Relaxed surfaces of MgSiCu2S4 (I-42m)

Miller indices refer to the conventional cell with roughly a = 5.4 Å, c = 10.2 Å. A slab's termination, or an adsorbate's site, needn't be the most stable one. Unless it was free, the lattice is the bulk crystal's, which may come from another functional.

A (001) slab (6 Cu, 3 Mg, 12 S and 3 Si atoms), relaxed in r2SCAN:
24
Lattice="5.3913 0 0 0 5.3913 0 0 0 29.6632" pbc="T T F"
Cu 0 2.696 8.149
S 3.762 1.365 8.38
S 1.629 4.026 8.38
Mg 0 0 9.706
Si 2.696 2.696 9.698
S 1.478 1.496 11.007
S 3.914 3.895 11.007
Cu 2.696 0 12.261
Cu 0 2.696 12.283
S 4.176 1.21 13.544
S 1.215 4.182 13.544
Si 0 0 14.832
Mg 2.696 2.696 14.832
S 1.215 1.21 16.119
S 4.176 4.182 16.119
Cu 2.696 0 17.402
Cu 0 2.696 17.38
S 3.914 1.496 18.656
S 1.478 3.895 18.656
Mg 0 0 19.958
Si 2.696 2.696 19.965
S 1.629 1.365 21.283
S 3.762 4.026 21.283
Cu 0 2.696 21.514

A (001) slab (6 Cu, 3 Mg, 12 S and 3 Si atoms), relaxed in r2SCAN with the first 8 atoms held:
24
Lattice="5.3913 0 0 0 5.3913 0 0 0 28.3931" pbc="T T F"
Cu 2.696 0 12.274
Cu 0 2.696 12.274
S 3.908 1.483 13.545
S 1.483 3.908 13.545
Mg 0 0 14.832
Si 2.696 2.696 14.832
S 1.483 1.483 16.119
S 3.908 3.908 16.119
Cu 2.696 0 7.476
Cu 0 2.696 7.476
S 4.171 1.22 8.318
S 1.22 4.171 8.318
Mg 2.696 2.696 9.653
Si 0 0 9.752
S 1.234 1.234 10.97
S 4.157 4.157 10.97
Cu 2.696 0 17.473
Cu 0 2.696 17.473
S 4.171 1.22 18.669
S 1.22 4.171 18.669
Si 0 0 20.053
Mg 2.696 2.696 20.108
S 1.188 1.188 21.267
S 4.203 4.203 21.267
